Relaxed point defects in BiTa3O9 (P21/m)

Each is one defect in a periodic cell, named by the atoms that it adds and removes. Nearby atoms may have rearranged, and its site needn't be the most stable one. Unless it was free, the lattice is the bulk crystal's, which may come from another functional.

Ta in place of one O atom (Bi8O71Ta25, charge +2, atomic moments summing to 0.7 μB), loosely relaxed in r2SCAN:
104
Lattice="-0.3735 7.5445 8.2417 0.3735 7.5445 -8.2417 -10.7858 7.5445 -0.0111" pbc="T T T"
O -8.707 14.738 -7.228
O -0.553 7.971 -6.512
O -5.906 10.877 -6.501
Ta -2.283 7.489 -5.767
Ta -2.283 11.371 -5.768
Ta -7.666 15.077 -5.755
O -2.806 9.43 -5.694
Ta -7.597 11.445 -5.688
O -6.996 13.238 -5.454
Bi -10.412 16.974 -4.654
Bi -4.915 9.431 -4.639
O -3.74 7.268 -4.376
O -9.145 11.595 -4.413
O -3.741 11.593 -4.377
O -9.145 14.797 -4.38
O -1.248 7.82 -3.9
O -6.683 11.011 -3.889
O -1.248 11.041 -3.9
O -6.664 15.356 -3.786
Bi -0.039 5.682 -3.641
Bi -5.406 13.307 -3.53
O -8.79 9.431 -2.842
O -3.354 9.431 -2.82
O -8.818 16.975 -2.817
O -2.214 5.661 -2.574
O -2.214 13.2 -2.575
Ta -2.74 7.589 -2.489
Ta -8.139 11.261 -2.483
Ta -2.74 11.274 -2.489
O -7.622 13.214 -2.525
Ta -8.207 15.112 -2.469
O -9.977 14.559 -1.872
O -9.98 19.393 -1.875
O -9.877 11.73 -1.763
O -4.5 14.675 -1.782
O -4.454 7.116 -1.737
O -4.454 11.746 -1.738
O -1.625 8.015 -1.053
O -1.626 10.846 -1.052
O -1.654 3.419 -0.998
O -7.071 7.939 -1.024
O -7.071 10.922 -1.023
O -7.253 15.62 -0.863
O -7.251 18.331 -0.862
O -4.938 9.431 -0.171
O -4.968 16.975 -0.223
Ta -0.019 7.538 -0.056
O -10.251 9.429 -0.132
Ta -0.016 11.318 -0.058
Ta -5.356 3.79 -0.002
Ta -10.754 7.558 -0.009
Ta -5.414 7.553 -0.004
Ta -10.753 11.298 -0.009
Ta -5.414 11.31 -0.004
Ta -5.357 15.072 -0.002
O -5.928 5.64 0.052
O -5.929 13.222 0.051
O -0.328 5.669 0.205
O -0.326 13.19 0.205
Ta -8.51 16.978 0.263
O -3.746 4.151 0.986
O -3.742 7.146 0.98
O -9.08 11.667 1.014
O -3.742 11.716 0.98
O -3.748 14.71 0.987
O -9.076 14.907 0.981
O -9.076 19.046 0.983
O -0.925 3.345 1.73
O -6.293 7.974 1.75
O -0.953 8.013 1.678
O -0.953 10.847 1.678
O -6.281 15.53 1.74
O -6.293 10.887 1.75
Ta -2.673 7.506 2.436
Ta -2.672 11.354 2.436
O -8.569 16.976 2.376
Ta -8.04 11.329 2.488
O -8.534 9.431 2.612
O -3.224 9.431 2.556
Ta -7.97 14.961 2.553
O -2.054 5.67 2.761
O -7.37 13.168 2.787
O -2.053 13.19 2.762
Bi -5.318 9.432 3.648
Bi -10.765 16.975 3.569
O -9.519 14.811 3.828
O -4.147 7.265 3.859
O -9.519 11.608 3.862
O -4.146 11.596 3.859
O -1.651 7.865 4.359
O -1.65 10.997 4.359
O -7.058 15.395 4.352
O -7.038 11.049 4.457
Bi -0.413 5.635 4.599
Bi -5.78 13.098 4.712
O -3.737 9.431 5.458
Ta -3.066 7.598 5.749
Ta -3.066 11.264 5.749
O -7.997 13.191 5.717
Ta -8.584 11.293 5.774
Ta -8.514 15.144 5.758
O -4.874 11.731 6.46
O -10.251 14.676 6.477
O -2.028 7.897 7.244

Ta in place of one O atom (Bi8O71Ta25, charge +4, atomic moments summing to 0.8 μB), loosely relaxed in r2SCAN:
104
Lattice="-0.3735 7.5445 8.2417 0.3735 7.5445 -8.2417 -10.7858 7.5445 -0.0111" pbc="T T T"
O -0.561 7.986 -6.544
O -5.939 10.875 -6.494
Ta -2.283 7.509 -5.75
Ta -7.675 11.344 -5.78
Ta -2.281 11.342 -5.752
O -2.808 9.428 -5.643
Ta -7.663 14.951 -5.578
O -6.996 13.189 -5.493
Bi -10.114 16.966 -4.808
Bi -4.964 9.436 -4.625
O -3.787 7.266 -4.369
O -9.147 11.613 -4.376
O -3.789 11.597 -4.368
O -9.204 14.733 -4.362
O -6.714 15.442 -3.906
O -1.306 7.741 -3.841
O -6.647 11.052 -3.848
O -1.311 11.114 -3.838
Bi -0.096 5.679 -3.585
Bi -5.367 13.096 -3.549
O -8.79 9.432 -2.846
O -3.359 9.43 -2.77
O -8.717 16.973 -2.841
O -2.272 5.636 -2.52
Ta -2.692 7.613 -2.474
Ta -2.696 11.248 -2.478
Ta -8.175 11.3 -2.546
O -7.595 13.198 -2.546
O -2.265 13.223 -2.523
Ta -8.143 15.129 -2.41
O -4.524 7.114 -1.794
O -4.534 11.746 -1.785
O -9.879 11.771 -1.75
O -9.874 14.661 -1.715
O -4.48 14.653 -1.726
O -9.873 19.277 -1.72
O -1.632 3.314 -1.012
O -1.659 7.888 -0.963
O -1.668 10.967 -0.963
O -7.079 15.471 -0.971
O -7.077 18.471 -0.984
O -7.271 8.084 -0.931
O -7.256 10.774 -0.923
O -10.012 9.424 -0.239
O -4.982 9.428 -0.238
O -4.924 16.975 -0.151
Ta -5.395 11.359 -0.055
O -10.239 16.971 -0.116
Ta -5.387 3.79 0.021
Ta -0.06 3.818 -0.014
Ta -5.377 7.535 -0.04
Ta -0.077 15.026 -0.022
Ta -10.775 15.126 0.028
Ta -5.374 15.113 0.017
Ta -10.773 18.808 0.014
O -5.926 5.674 0.073
O -5.933 13.182 0.102
O -0.401 5.629 0.208
O -0.422 13.221 0.195
Ta -8.134 9.396 0.486
O -3.738 4.169 1.031
O -3.822 7.199 1.042
O -9.05 7.538 0.997
O -9.045 11.29 1.018
O -9.111 14.687 1.02
O -3.738 14.686 1.031
O -9.123 19.273 1.016
O -3.862 11.641 1.073
O -6.53 8.088 1.548
O -6.606 10.69 1.548
O -0.936 3.32 1.699
O -0.942 7.975 1.744
O -0.944 10.879 1.742
O -6.305 15.55 1.751
Ta -2.671 7.492 2.492
Ta -2.67 11.368 2.496
Ta -8.049 15.125 2.462
O -3.162 9.425 2.6
O -8.589 16.992 2.555
Ta -8.012 11.534 2.659
O -7.342 13.257 2.747
O -2.033 5.66 2.792
O -2.035 13.194 2.789
Bi -10.795 16.993 3.648
Bi -5.25 9.435 3.679
O -9.566 11.643 3.844
O -4.147 7.278 3.883
O -4.142 11.58 3.892
O -9.513 14.795 3.857
O -7.081 10.992 4.322
O -1.655 7.826 4.382
O -1.658 11.02 4.378
O -7.021 15.366 4.398
Bi -0.496 5.653 4.638
Bi -5.722 13.324 4.721
O -3.805 9.428 5.448
O -7.978 13.206 5.688
Ta -8.561 15.094 5.682
Ta -3.128 7.588 5.778
Ta -8.516 11.267 5.821
Ta -3.12 11.274 5.782
O -4.848 11.741 6.516
O -10.268 14.634 6.48
O -2.02 8.002 7.229

Ta in place of one O atom (Bi8O71Ta25, charge +6, atomic moments summing to 0.7 μB), loosely relaxed in r2SCAN:
104
Lattice="-0.3735 7.5445 8.2417 0.3735 7.5445 -8.2417 -10.7858 7.5445 -0.0111" pbc="T T T"
O -8.76 14.659 -7.234
O -6.133 10.895 -6.691
O -0.562 8.006 -6.519
Ta -7.67 15.084 -5.799
Ta -2.258 7.501 -5.74
Ta -2.258 11.36 -5.74
O -2.809 9.43 -5.641
Ta -7.721 11.477 -5.601
O -7.02 13.232 -5.501
Bi -4.858 9.431 -4.556
Bi -10.356 16.976 -4.586
O -3.766 7.281 -4.358
O -9.246 11.633 -4.436
O -3.766 11.58 -4.358
O -9.159 14.809 -4.386
O -1.273 7.814 -3.872
O -1.273 11.047 -3.872
O -6.716 11.073 -3.922
O -6.657 15.377 -3.873
Bi -0.089 5.689 -3.627
Bi -5.367 13.238 -3.591
O -8.786 9.431 -2.864
O -3.375 9.43 -2.79
O -8.807 16.975 -2.811
O -7.639 13.204 -2.576
Ta -8.163 15.098 -2.555
O -2.222 5.659 -2.548
Ta -8.162 11.263 -2.45
O -2.222 13.202 -2.548
Ta -2.713 7.588 -2.444
Ta -2.713 11.274 -2.444
O -4.46 7.105 -1.752
O -4.461 11.756 -1.751
O -4.473 14.662 -1.795
O -9.881 11.76 -1.719
O -9.886 14.663 -1.715
O -9.886 19.288 -1.716
O -1.636 3.378 -1.006
O -7.073 7.955 -1.029
O -1.56 8.001 -1.023
O -7.074 10.907 -1.028
O -1.56 10.861 -1.023
O -7.188 15.546 -0.971
O -7.188 18.403 -0.972
O -4.888 9.43 -0.188
Ta -5.303 3.916 -0.063
O -10.161 9.431 -0.142
Ta -5.303 14.945 -0.063
O -5.345 16.975 -0.102
Ta -0.056 7.34 0.023
Ta -10.757 7.634 0
Ta -5.398 7.582 -0.022
Ta -10.757 11.227 0
Ta -5.398 11.279 -0.022
Ta -0.056 11.521 0.022
O -5.947 5.671 0.07
O -5.947 13.19 0.071
O -0.517 5.619 0.248
O -0.516 13.242 0.249
Ta -7.584 16.975 0.492
O -9.094 15.284 0.892
O -9.094 18.666 0.892
O -3.758 4.123 1.017
O -3.742 7.132 0.969
O -9.133 11.748 1.007
O -3.742 11.729 0.969
O -3.758 14.738 1.018
O -6.507 15.511 1.551
O -0.936 3.311 1.722
O -6.314 7.998 1.711
O -0.936 8.005 1.685
O -6.314 10.863 1.711
O -0.935 10.856 1.685
Ta -2.698 7.501 2.435
Ta -8.044 11.322 2.443
Ta -2.697 11.359 2.435
O -8.594 9.431 2.541
O -8.326 16.975 2.522
O -3.166 9.43 2.553
Ta -8.095 14.928 2.641
O -7.393 13.173 2.74
O -2.022 5.665 2.79
O -2.022 13.196 2.79
Bi -10.837 16.975 3.549
Bi -5.359 9.432 3.638
O -9.62 14.773 3.806
O -4.117 7.256 3.852
O -9.532 11.598 3.855
O -4.116 11.605 3.852
O -7.09 15.333 4.32
O -1.618 7.862 4.365
O -7.031 11.029 4.368
O -1.618 10.999 4.366
Bi -0.463 5.627 4.615
Bi -5.74 13.169 4.651
O -3.75 9.431 5.469
Ta -3.043 7.616 5.734
Ta -3.043 11.246 5.734
Ta -8.536 11.308 5.687
O -8.012 13.202 5.665
Ta -8.536 15.143 5.792
O -4.847 11.743 6.446
O -10.255 14.646 6.522
O -2.009 7.939 7.236

Ta in place of one O atom (Bi8O71Ta25, charge -2, atomic moments summing to 0.7 μB), loosely relaxed in r2SCAN:
104
Lattice="-0.3735 7.5445 8.2417 0.3735 7.5445 -8.2417 -10.7858 7.5445 -0.0111" pbc="T T T"
O -8.794 14.639 -7.132
O -0.618 7.942 -6.587
O -5.933 10.817 -6.462
Ta -7.664 11.377 -5.795
Ta -2.249 7.525 -5.711
Ta -2.21 11.337 -5.667
Ta -7.707 15.024 -5.688
O -2.767 9.446 -5.627
O -6.987 13.164 -5.45
Bi -4.961 9.526 -4.684
Bi -10.1 17.771 -4.647
O -3.797 7.239 -4.352
O -9.131 11.576 -4.431
O -3.857 11.554 -4.37
O -9.046 14.675 -4.289
O -6.655 10.971 -3.89
O -1.329 7.74 -3.847
O -6.594 15.328 -3.816
O -1.467 11.185 -3.742
Bi -0.042 5.735 -3.628
Bi -5.37 13.21 -3.584
O -8.789 9.439 -2.784
O -3.411 9.416 -2.766
O -8.435 16.926 -2.563
O -2.227 5.629 -2.547
Ta -2.775 7.566 -2.507
Ta -8.057 11.271 -2.518
O -7.495 13.143 -2.527
O -2.543 13.221 -2.529
Ta -2.839 11.265 -2.379
Ta -8.087 15.098 -2.438
O -9.847 11.803 -1.923
O -4.629 11.728 -1.779
O -4.502 7.074 -1.748
O -9.854 14.651 -1.721
O -4.537 14.741 -1.724
O -9.799 19.214 -1.7
O -1.532 3.207 -1.312
O -1.681 7.94 -1.012
O -7.043 7.952 -0.974
O -7.087 10.845 -1.004
O -1.658 10.899 -0.98
O -7.114 15.319 -0.858
O -6.997 18.505 -0.898
Ta -10.694 11.102 -0.27
Ta -0.062 7.592 -0.055
O -10.162 9.341 -0.105
O -4.879 9.403 -0.125
O -10.184 16.926 -0.11
O -4.888 16.966 -0.056
Ta -5.396 7.526 0.033
Ta -5.446 11.285 0.021
Ta -5.388 15.075 0.033
Ta -10.77 18.801 -0.027
Ta -5.278 3.793 0.068
O -5.895 5.646 0.145
O -0.481 5.655 0.057
O -0.49 13.133 0.129
Ta -0.017 14.984 0.06
O -5.842 13.165 0.191
O -8.943 11.802 0.775
O -3.688 11.682 0.913
O -3.696 7.133 0.969
O -9.118 19.237 0.99
O -3.765 14.709 1.104
O -1.269 3.533 1.195
O -3.81 4.247 1.194
O -9.446 14.432 1.356
O -0.99 8.043 1.687
O -0.914 10.842 1.719
O -6.261 10.867 1.742
O -6.259 7.89 1.785
O -6.39 15.497 1.751
Ta -10.624 12.554 1.904
Ta -2.666 11.382 2.418
Ta -2.701 7.556 2.463
O -3.243 9.449 2.515
Ta -8.081 11.378 2.464
O -8.602 16.947 2.517
O -8.319 9.393 2.567
Ta -8.074 15.054 2.565
O -1.901 5.718 2.71
O -1.999 13.195 2.75
O -7.383 13.207 2.854
Bi -5.443 9.405 3.529
Bi -10.756 17.024 3.608
O -4.156 7.254 3.817
O -4.127 11.633 3.809
O -9.536 14.849 3.983
O -1.64 11.019 4.266
O -1.705 7.889 4.356
O -7.066 11.08 4.373
O -7.049 15.364 4.371
Bi -5.831 13.266 4.606
Bi -0.372 5.637 4.689
O -3.835 9.424 5.387
Ta -3.129 11.245 5.654
O -8.001 13.209 5.681
Ta -3.123 7.605 5.754
Ta -8.509 15.155 5.816
Ta -8.393 11.249 5.866
O -4.782 11.715 6.569
O -10.148 14.658 6.628
O -1.99 7.888 7.19

Ta in place of one Bi atom (Bi7O72Ta25, charge +2), loosely relaxed in r2SCAN:
104
Lattice="-0.3735 7.5445 8.2417 0.3735 7.5445 -8.2417 -10.7858 7.5445 -0.0111" pbc="T T T"
O -8.715 14.696 -7.287
O -5.919 10.922 -6.506
O -0.407 8.114 -6.336
Ta -2.231 7.535 -5.795
Ta -2.217 11.32 -5.791
Ta -7.674 11.363 -5.784
Ta -7.716 15.054 -5.783
O -2.83 9.425 -5.723
O -7.127 13.243 -5.423
Bi -4.93 9.442 -4.654
Ta -10.342 16.981 -4.689
O -3.655 7.273 -4.391
O -9.158 11.583 -4.398
O -3.641 11.574 -4.393
O -9.323 14.976 -4.445
O -1.098 8.058 -3.881
O -1.085 10.786 -3.881
O -6.626 11.078 -3.87
O -6.765 15.452 -3.904
Bi -0.032 5.676 -3.653
Bi -5.444 13.226 -3.579
O -9.091 16.976 -2.973
O -8.735 9.431 -2.807
O -3.384 9.429 -2.821
O -2.168 5.696 -2.615
O -2.17 13.163 -2.614
O -7.691 13.258 -2.649
Ta -2.682 7.622 -2.487
Ta -2.695 11.247 -2.486
Ta -8.124 11.273 -2.51
Ta -8.191 15.162 -2.491
O -4.418 7.125 -1.753
O -4.471 14.632 -1.769
O -9.864 11.734 -1.737
O -4.415 11.729 -1.743
O -9.885 14.634 -1.717
O -9.879 19.302 -1.719
O -7.038 7.87 -1.051
O -7.036 10.986 -1.053
O -7.073 15.493 -1.069
O -7.063 18.458 -1.068
O -1.682 3.423 -0.951
O -1.658 7.927 -0.994
O -1.659 10.927 -1
O -10.324 9.419 -0.174
O -4.93 16.972 -0.163
O -4.919 9.428 -0.144
O -10.315 16.963 -0.088
Ta -5.375 3.774 -0.011
Ta -5.383 7.544 -0.008
Ta -0.011 7.492 0.033
Ta -10.733 11.282 -0.029
Ta -5.384 11.313 -0.006
Ta -5.386 15.084 -0.012
Ta -10.779 18.828 0.004
Ta -10.762 22.593 -0.012
O -5.864 5.654 0.12
O -5.869 13.203 0.117
O -0.501 5.626 0.228
O -0.501 13.212 0.221
O -3.674 4.112 0.99
O -3.748 7.16 1.038
O -9.089 11.704 0.958
O -3.748 11.696 1.04
O -9.102 14.706 0.997
O -3.683 14.737 0.985
O -9.102 19.238 0.992
O -6.389 8.025 1.715
O -6.385 10.833 1.719
O -6.297 15.482 1.733
O -0.924 7.962 1.773
O -0.92 10.887 1.775
O -0.766 3.172 1.923
Ta -2.66 7.481 2.497
O -8.954 9.432 2.541
Ta -8.083 11.363 2.465
Ta -2.656 11.373 2.494
Ta -8.046 15.045 2.464
O -3.156 9.429 2.597
O -8.538 16.975 2.575
O -1.982 5.62 2.813
O -7.495 13.165 2.821
O -1.984 13.234 2.813
Bi -5.313 9.442 3.623
Bi -10.742 16.98 3.568
O -9.692 11.433 3.797
O -9.531 14.818 3.848
O -4.147 7.256 3.872
O -4.143 11.604 3.872
O -7.145 10.932 4.332
O -1.632 7.806 4.396
O -1.627 11.051 4.396
O -7.001 15.328 4.377
Bi -0.4 5.654 4.604
Bi -5.78 13.232 4.676
O -3.7 9.431 5.462
O -8.063 13.148 5.593
Ta -8.547 11.252 5.748
Ta -8.508 15.132 5.738
Ta -3.079 7.581 5.782
Ta -3.073 11.281 5.785
O -4.834 11.774 6.479
O -10.244 14.657 6.504
O -2.059 7.89 7.287

Ta in place of one Bi atom (Bi7O72Ta25, charge +1, atomic moments summing to 0.8 μB), loosely relaxed in r2SCAN:
104
Lattice="-0.3735 7.5445 8.2417 0.3735 7.5445 -8.2417 -10.7858 7.5445 -0.0111" pbc="T T T"
O -8.717 14.681 -7.282
O -5.926 10.917 -6.503
O -0.434 8.082 -6.375
Ta -2.23 7.539 -5.772
Ta -2.22 11.321 -5.771
Ta -7.681 11.371 -5.782
Ta -7.703 15.076 -5.793
O -2.843 9.428 -5.703
O -7.125 13.238 -5.421
Ta -10.3 16.976 -4.713
Bi -4.945 9.452 -4.643
O -9.324 15.01 -4.451
O -3.692 7.263 -4.385
O -9.167 11.583 -4.4
O -3.688 11.584 -4.389
O -1.161 7.99 -3.877
O -1.156 10.874 -3.878
O -6.642 11.066 -3.87
O -6.725 15.404 -3.891
Bi -0.027 5.692 -3.629
Bi -5.452 13.235 -3.593
O -8.956 16.974 -2.904
O -8.748 9.429 -2.808
O -3.393 9.43 -2.814
O -2.172 5.686 -2.605
O -7.704 13.245 -2.648
O -2.175 13.176 -2.605
Ta -2.682 7.619 -2.498
Ta -8.135 11.279 -2.503
Ta -2.693 11.251 -2.499
Ta -8.168 15.178 -2.482
O -4.432 7.117 -1.759
O -4.465 14.636 -1.759
O -9.875 11.733 -1.738
O -4.429 11.737 -1.747
O -9.883 14.635 -1.729
O -9.88 19.298 -1.733
O -7.042 7.871 -1.051
O -7.059 15.483 -1.052
O -7.052 18.465 -1.051
O -1.678 3.411 -0.962
O -1.664 7.924 -0.998
O -1.666 10.93 -1.004
O -7.041 10.983 -1.048
O -10.313 9.418 -0.168
O -4.924 16.973 -0.154
O -4.917 9.428 -0.149
O -10.318 16.962 -0.1
Ta -5.363 3.778 0.001
Ta -5.378 7.542 -0.023
Ta -0.012 7.489 0.019
Ta -10.744 11.274 -0.008
Ta -5.375 11.318 -0.022
Ta -5.37 15.082 0.001
Ta -10.779 18.825 -0.01
Ta -10.77 22.59 0.005
O -5.862 5.653 0.128
O -5.865 13.203 0.127
O -0.506 5.63 0.209
O -0.507 13.206 0.203
O -3.679 4.115 1.002
O -3.742 7.165 1.03
O -9.09 11.714 0.96
O -3.74 11.693 1.033
O -9.109 14.708 0.993
O -3.684 14.738 1.001
O -9.109 19.236 0.987
O -6.368 8.01 1.709
O -6.363 10.846 1.716
O -6.303 15.485 1.734
O -0.926 7.962 1.764
O -0.922 10.886 1.763
O -0.801 3.212 1.875
Ta -2.658 7.483 2.493
O -8.786 9.429 2.534
Ta -8.071 11.339 2.454
Ta -2.649 11.377 2.49
Ta -8.052 15.038 2.465
O -3.162 9.43 2.595
O -8.547 16.975 2.572
O -1.996 5.628 2.814
O -7.498 13.169 2.822
O -1.993 13.23 2.815
Bi -5.308 9.448 3.623
Bi -10.731 16.974 3.572
O -9.696 11.395 3.789
O -9.54 14.82 3.845
O -4.149 7.257 3.868
O -4.143 11.603 3.87
O -7.105 10.981 4.346
O -1.64 7.815 4.391
O -1.633 11.047 4.391
O -7.014 15.335 4.375
Bi -0.402 5.612 4.617
Bi -5.796 13.232 4.661
O -3.717 9.433 5.455
O -8.078 13.157 5.593
Ta -8.52 15.123 5.741
Ta -3.079 7.585 5.778
Ta -8.525 11.232 5.755
Ta -3.076 11.281 5.781
O -4.829 11.77 6.49
O -10.253 14.656 6.506
O -2.055 7.902 7.277

Bi in place of one O atom (Bi9O71Ta24, charge +1), loosely relaxed in r2SCAN:
104
Lattice="-0.3735 7.5445 8.2417 0.3735 7.5445 -8.2417 -10.7858 7.5445 -0.0111" pbc="T T T"
O -8.755 14.682 -7.215
O -0.534 8.027 -6.474
O -5.996 10.898 -6.54
Ta -2.293 7.502 -5.787
Ta -7.719 11.448 -5.753
Ta -2.294 11.357 -5.786
Ta -7.665 15.066 -5.761
O -2.813 9.43 -5.685
O -7.022 13.226 -5.421
Bi -5.052 9.432 -4.72
Bi -10.444 16.975 -4.72
O -3.761 7.238 -4.389
O -9.177 11.566 -4.373
O -3.759 11.624 -4.388
O -9.156 14.833 -4.369
O -1.266 7.823 -3.884
O -6.697 10.969 -3.903
O -1.265 11.037 -3.884
O -6.684 15.376 -3.871
Bi -0.083 5.669 -3.642
Bi -5.404 13.287 -3.564
O -8.843 9.43 -2.82
O -3.383 9.431 -2.831
O -2.185 5.663 -2.559
O -7.67 13.155 -2.618
O -2.183 13.197 -2.559
O -8.817 16.977 -2.638
Ta -2.763 7.598 -2.524
Ta -8.117 11.248 -2.494
Ta -2.761 11.265 -2.522
Ta -8.216 15.062 -2.496
O -9.975 14.478 -1.79
O -9.964 19.462 -1.783
O -4.469 7.11 -1.749
O -9.864 11.712 -1.715
O -4.468 11.751 -1.748
O -4.398 14.606 -1.747
O -6.892 15.272 -1.188
O -6.9 18.674 -1.185
O -1.652 7.983 -1.054
O -1.647 10.881 -1.053
O -1.621 3.313 -1.008
O -7.052 7.948 -1.024
O -7.051 10.913 -1.024
O -10.165 9.43 -0.08
O -4.886 9.43 -0.133
Bi -8.954 16.968 -0.147
O -4.958 16.975 -0.128
Ta -5.379 3.795 -0.009
Ta -0.187 7.298 -0.006
Ta -10.729 7.616 -0.017
Ta -5.394 7.554 -0.005
Ta -10.731 11.244 -0.019
Ta -5.393 11.308 -0.005
Ta -0.181 11.563 -0.002
Ta -5.378 15.067 -0.009
O -0.642 5.521 0.205
O -5.864 5.683 0.182
O -5.862 13.177 0.185
O -0.643 13.338 0.205
O -3.684 4.159 0.964
O -3.72 7.171 0.996
O -9.127 11.723 1.021
O -3.719 11.688 0.995
O -3.682 14.7 0.963
O -9.255 14.527 1.119
O -9.252 19.43 1.119
O -6.315 7.998 1.743
O -0.969 7.987 1.663
O -6.315 10.862 1.742
O -0.966 10.874 1.665
O -6.37 15.509 1.701
O -0.908 3.288 1.768
O -8.701 16.976 2.405
Ta -2.69 7.502 2.481
Ta -8.039 11.341 2.476
Ta -2.69 11.357 2.482
Ta -8.092 14.959 2.489
O -8.592 9.431 2.555
O -3.19 9.429 2.596
O -2.039 5.661 2.777
O -7.396 13.18 2.817
O -2.043 13.198 2.776
Bi -5.365 9.431 3.649
Bi -10.711 16.975 3.605
O -4.159 7.253 3.867
O -9.529 11.576 3.868
O -4.159 11.607 3.867
O -9.55 14.84 3.869
O -7.07 15.438 4.337
O -1.64 7.817 4.365
O -7.056 11.031 4.367
O -1.642 11.042 4.366
Bi -0.457 5.647 4.6
Bi -5.775 13.124 4.674
O -3.744 9.43 5.45
O -8.039 13.252 5.619
Ta -8.582 11.346 5.737
Ta -8.491 15.159 5.747
Ta -3.057 7.605 5.783
Ta -3.059 11.256 5.783
O -4.777 11.797 6.493
O -10.234 14.69 6.529
O -1.992 8.002 7.233

Bi in place of one O atom (Bi9O71Ta24, charge +3), loosely relaxed in r2SCAN:
104
Lattice="-0.3735 7.5445 8.2417 0.3735 7.5445 -8.2417 -10.7858 7.5445 -0.0111" pbc="T T T"
O -8.775 14.657 -7.249
O -0.541 8.017 -6.494
O -5.978 10.917 -6.511
Ta -2.291 7.502 -5.778
Ta -2.287 11.356 -5.779
Ta -7.682 15.077 -5.811
O -2.809 9.43 -5.685
Ta -7.664 11.454 -5.678
O -7.053 13.24 -5.452
Bi -4.978 9.436 -4.662
Bi -10.416 16.966 -4.636
O -3.757 7.254 -4.391
O -9.202 11.608 -4.384
O -3.759 11.603 -4.39
O -9.164 14.818 -4.402
O -1.277 7.834 -3.879
O -6.713 10.99 -3.898
O -1.276 11.03 -3.88
O -6.65 15.376 -3.904
Bi -0.109 5.61 -3.653
Bi -5.374 13.25 -3.566
O -8.839 9.43 -2.819
O -3.397 9.43 -2.821
O -8.741 16.976 -2.719
O -7.636 13.166 -2.624
Ta -8.163 15.062 -2.586
O -2.228 5.665 -2.549
Ta -2.737 7.603 -2.501
Ta -8.157 11.257 -2.47
Ta -2.742 11.258 -2.5
O -2.228 13.196 -2.549
O -4.475 7.107 -1.769
O -4.476 11.754 -1.766
O -4.478 14.642 -1.771
O -9.889 11.76 -1.725
O -9.862 14.686 -1.676
O -9.867 19.273 -1.688
O -7.077 15.379 -1.083
O -7.082 18.572 -1.079
O -1.655 3.347 -1.003
O -7.073 7.943 -1.025
O -1.629 8.009 -1.041
O -7.075 10.919 -1.025
O -1.628 10.852 -1.044
O -10.198 9.43 -0.156
O -4.9 9.431 -0.167
O -5.021 16.976 -0.157
Ta -5.378 3.808 -0.012
Ta -0.154 7.332 0.011
Ta -10.768 7.621 -0.005
Ta -5.399 7.554 -0.029
Ta -10.771 11.24 -0.009
Ta -5.4 11.303 -0.027
Ta -0.151 11.529 0.005
Ta -5.379 15.051 -0.013
O -5.896 5.673 0.122
O -5.896 13.189 0.12
Bi -8.598 16.975 0.144
O -0.626 5.582 0.176
O -0.626 13.278 0.176
O -3.723 4.15 0.982
O -3.733 7.161 0.991
O -9.148 11.749 0.989
O -3.734 11.701 0.991
O -3.721 14.711 0.981
O -9.18 14.787 1.02
O -9.179 19.166 1.017
O -0.916 3.299 1.743
O -6.327 7.997 1.71
O -0.951 7.993 1.694
O -6.329 10.865 1.712
O -0.951 10.87 1.687
O -6.353 15.49 1.727
Ta -8.061 11.331 2.43
Ta -2.697 7.501 2.468
O -8.611 9.431 2.532
Ta -2.695 11.356 2.465
O -8.671 16.976 2.541
O -3.161 9.431 2.589
Ta -8.034 14.952 2.564
O -2.008 5.66 2.786
O -7.424 13.167 2.788
O -2.006 13.199 2.786
Bi -5.369 9.433 3.612
Bi -10.734 16.967 3.606
O -9.537 11.594 3.838
O -4.143 7.249 3.86
O -4.142 11.611 3.86
O -9.573 14.799 3.86
O -7.027 11.027 4.338
O -7.083 15.412 4.343
O -1.64 7.795 4.385
O -1.639 11.068 4.385
Bi -0.479 5.688 4.593
Bi -5.746 13.166 4.674
O -3.746 9.43 5.436
O -8.006 13.24 5.619
Ta -8.531 11.342 5.655
Ta -3.086 7.602 5.775
Ta -3.093 11.258 5.774
Ta -8.531 15.146 5.774
O -4.854 11.763 6.472
O -10.26 14.645 6.523
O -2.027 7.97 7.241
